Relaxed structures from a DFT study of the fcc Rh(111) / one sheet of graphene / fcc Rh(111) junction

They can include metastable forms and reference structures, such as a clean host or a free molecule. Learned potentials proposed many of the starting structures, and made any amorphous part.

One of the parted halves (Rh65), relaxed in r2SCAN+rVV10 with the first 26 atoms held:
65
Lattice="9.7386 0 0 -4.8693 8.4339 0 0 0 36" pbc="T T F"
Rh 5.615 0.221 26.616
Rh 2.993 0.87 26.616
Rh 0.372 1.519 26.616
Rh 7.488 2.167 26.616
Rh 4.866 2.816 26.616
Rh 2.244 3.465 26.616
Rh -0.378 4.114 26.616
Rh 6.739 4.762 26.616
Rh 4.117 5.411 26.616
Rh 1.495 6.06 26.616
Rh -1.127 6.709 26.616
Rh -3.749 7.357 26.616
Rh 3.368 8.006 26.616
Rh 1.495 0.437 28.794
Rh 8.612 1.086 28.794
Rh 5.99 1.735 28.794
Rh 3.368 2.384 28.794
Rh 0.746 3.032 28.794
Rh -1.876 3.681 28.794
Rh 5.241 4.33 28.794
Rh 2.619 4.979 28.794
Rh -0.003 5.627 28.794
Rh -2.625 6.276 28.794
Rh 4.492 6.925 28.794
Rh 1.87 7.574 28.794
Rh -0.752 8.222 28.794
Rh 5.616 0.217 20.138
Rh 2.992 0.867 20.138
Rh 0.372 1.516 20.138
Rh 7.488 2.164 20.138
Rh 4.865 2.812 20.138
Rh 2.245 3.462 20.138
Rh -0.379 4.11 20.138
Rh 6.74 4.759 20.138
Rh 4.116 5.407 20.138
Rh 1.496 6.057 20.138
Rh -1.127 6.705 20.138
Rh -3.748 7.354 20.139
Rh 3.368 8.003 20.138
Rh 1.495 0.435 22.274
Rh 8.611 1.084 22.273
Rh 5.989 1.733 22.273
Rh 3.368 2.382 22.274
Rh 0.746 3.03 22.273
Rh -1.876 3.679 22.274
Rh 5.24 4.328 22.274
Rh 2.619 4.977 22.273
Rh -0.004 5.626 22.273
Rh -2.626 6.274 22.273
Rh 4.492 6.923 22.273
Rh 1.869 7.572 22.275
Rh -0.752 8.221 22.273
Rh -0.003 0.004 24.448
Rh 7.114 0.653 24.448
Rh 4.492 1.302 24.448
Rh 1.87 1.95 24.448
Rh -0.752 2.6 24.448
Rh 6.365 3.248 24.448
Rh 3.742 3.897 24.448
Rh 1.121 4.545 24.447
Rh -1.501 5.194 24.448
Rh 5.615 5.843 24.448
Rh 2.994 6.492 24.447
Rh 0.372 7.14 24.448
Rh -2.25 7.789 24.448
